Relaxed crystal structures

Pb2CdWO6 (R3), relaxed in r2SCAN:
{"group": "R3", "cell": {"a": 5.897, "c": 14.112}, "sites": [["W", "3a", 0, 0, 0.007], ["Cd", "3a", 0, 0, 0.5152], ["Pb", "3a", 0, 0, 0.2702], ["Pb", "3a", 0, 0, 0.7797], ["O", "9b", 0.0972, 0.3086, 0.0729], ["O", "9b", 0.9399, 0.718, 0.9131]]}

Ra2PbWO6 (C2/m), relaxed in r2SCAN:
{"group": "C2/m", "cell": {"a": 10.662, "b": 6.141, "c": 6.254, "beta": 125.19}, "sites": [["Ra", "4i", 0.2485, 0, 0.7448], ["Pb", "2a", 0, 0, 0], ["W", "2d", 0, 0.5, 0.5], ["O", "4i", 0.2834, 0, 0.2235], ["O", "8j", 0.033, 0.2781, 0.3185]]}

Pb2HgWO6 (R3), relaxed in r2SCAN:
{"group": "R3", "cell": {"a": 6.012, "c": 14.346}, "sites": [["W", "3a", 0, 0, 0.007], ["Hg", "3a", 0, 0, 0.546], ["Pb", "3a", 0, 0, 0.2785], ["Pb", "3a", 0, 0, 0.7807], ["O", "9b", 0.0826, 0.3002, 0.0657], ["O", "9b", 0.9643, 0.7338, 0.9061]]}

Pb2HgWO6 (C2), relaxed in r2SCAN:
{"group": "C2", "cell": {"a": 10.14, "b": 6.42, "c": 6.441, "beta": 129.31}, "sites": [["Pb", "4c", 0.2405, 0, 0.7594], ["Hg", "2a", 0, 0.9132, 0], ["W", "2b", 0, 0.5795, 0.5], ["O", "4c", 0.021, 0.8826, 0.3313], ["O", "4c", 0.0313, 0.4116, 0.3146], ["O", "4c", 0.2294, 0.6504, 0.7798]]}

Pb3WO6 (C2), relaxed in r2SCAN:
{"group": "C2", "cell": {"a": 10.042, "b": 6.047, "c": 6.385, "beta": 123.5}, "sites": [["Pb", "4c", 0.2368, 0, 0.7064], ["Pb", "2a", 0, 1.0263, 0], ["W", "2b", 0, 0.5586, 0.5], ["O", "4c", 0.0609, 0.8185, 0.3518], ["O", "4c", 0.0626, 0.3582, 0.3526], ["O", "4c", 0.2079, 0.6172, 0.7839]]}

Pb2HgWO6 (P-1), relaxed in r2SCAN:
{"group": "P-1", "cell": {"a": 6.505, "b": 7.685, "c": 8.161, "alpha": 110.84, "beta": 89.94, "gamma": 114.03}, "sites": [["Pb", "2i", 0.2207, 0.2404, -0.0404], ["Pb", "2i", 0.1885, 0.2683, 0.4163], ["Hg", "2i", 0.7003, 0.2427, 0.1937], ["W", "2i", 0.3173, 0.7894, 0.3193], ["O", "2i", -0.0445, 0.1562, 0.1496], ["O", "2i", 0.4433, 0.3233, 0.2303], ["O", "2i", 0.6205, 0.9525, 0.3795], ["O", "2i", 0.1394, 0.9076, 0.2883], ["O", "2i", 0.2056, 0.6195, 0.4334], ["O", "2i", 0.2964, 0.6206, 0.0977]]}

Pb2HgCrO6 (P-1), no spin, relaxed in r2SCAN:
{"group": "P-1", "cell": {"a": 6.501, "b": 7.196, "c": 7.904, "alpha": 98.05, "beta": 92.59, "gamma": 108.88}, "sites": [["Pb", "2i", 0.1661, 0.2415, -0.0799], ["Pb", "2i", 0.2133, 0.2577, 0.378], ["Hg", "2i", 0.6731, 0.1984, 0.1499], ["Cr", "2i", 0.3079, 0.7467, 0.33], ["O", "2i", -0.0628, 0.1105, 0.1372], ["O", "2i", 0.403, 0.2724, 0.1501], ["O", "2i", 0.5277, 0.8368, 0.2333], ["O", "2i", 0.1786, 0.9112, 0.3636], ["O", "2i", 0.3764, 0.6815, 0.5101], ["O", "2i", 0.1407, 0.5468, 0.2088]]}

Pb2HgWO6 (P-1), relaxed in r2SCAN:
{"group": "P-1", "cell": {"a": 6.458, "b": 7.608, "c": 8.536, "alpha": 105.33, "beta": 90.44, "gamma": 109.77}, "sites": [["Pb", "2i", 0.1798, 0.2426, 0.9598], ["Pb", "2i", 0.1913, 0.2421, 0.3811], ["Hg", "2i", 0.6647, 0.1832, 0.1637], ["W", "2i", 0.2957, 0.7539, 0.324], ["O", "2i", 0.9256, 0.0935, 0.1432], ["O", "2i", 0.3987, 0.2614, 0.1755], ["O", "2i", 0.4866, 0.7936, 0.1764], ["O", "2i", 0.135, 0.909, 0.3418], ["O", "2i", 0.4333, 0.7811, 0.515], ["O", "2i", 0.1088, 0.5108, 0.2543]]}

Pb2CdWO6 (C2), relaxed in r2SCAN:
{"group": "C2", "cell": {"a": 9.912, "b": 5.81, "c": 6.001, "beta": 125.26}, "sites": [["Pb", "4c", 0.2461, 0, 0.7291], ["Cd", "2a", 0, 0.02, 0], ["W", "2b", 0, 0.5371, 0.5], ["O", "4c", 0.0531, 0.79, 0.336], ["O", "4c", 0.0448, 0.3188, 0.3187], ["O", "4c", 0.2255, 0.5735, 0.8016]]}

Pb2CdWO6 (Pc), relaxed in r2SCAN:
{"group": "Pn", "cell": {"a": 5.983, "b": 5.856, "c": 8.182, "beta": 90.02}, "sites": [["W", "2a", 0.006, 0.2579, 0.012], ["Cd", "2a", 0.0043, 0.2697, 0.5147], ["Pb", "2a", 0.4969, 0.1961, 0.2886], ["Pb", "2a", 0.4914, 0.2067, 0.7682], ["O", "2a", 0.0766, 0.2001, 0.2349], ["O", "2a", 0.9397, 0.2098, 0.7835], ["O", "2a", 0.7644, 0.4403, 0.0439], ["O", "2a", 0.2609, 0.0216, 0.9562], ["O", "2a", 0.2118, 0.4844, 0.9798], ["O", "2a", 0.8224, 0.9582, 0.035]]}

CaPb2WO6 (Pc), relaxed in r2SCAN:
{"group": "Pn", "cell": {"a": 6.062, "b": 5.943, "c": 8.185, "beta": 89.89}, "sites": [["W", "2a", 0.006, 0.2574, 0.012], ["Ca", "2a", 0.0038, 0.2751, 0.5136], ["Pb", "2a", 0.4949, 0.1899, 0.2926], ["Pb", "2a", 0.4869, 0.1964, 0.769], ["O", "2a", 0.0746, 0.1959, 0.2345], ["O", "2a", 0.9431, 0.2061, 0.7849], ["O", "2a", 0.7688, 0.4365, 0.0443], ["O", "2a", 0.2575, 0.0175, 0.9572], ["O", "2a", 0.211, 0.477, 0.9812], ["O", "2a", 0.8198, 0.9583, 0.0355]]}
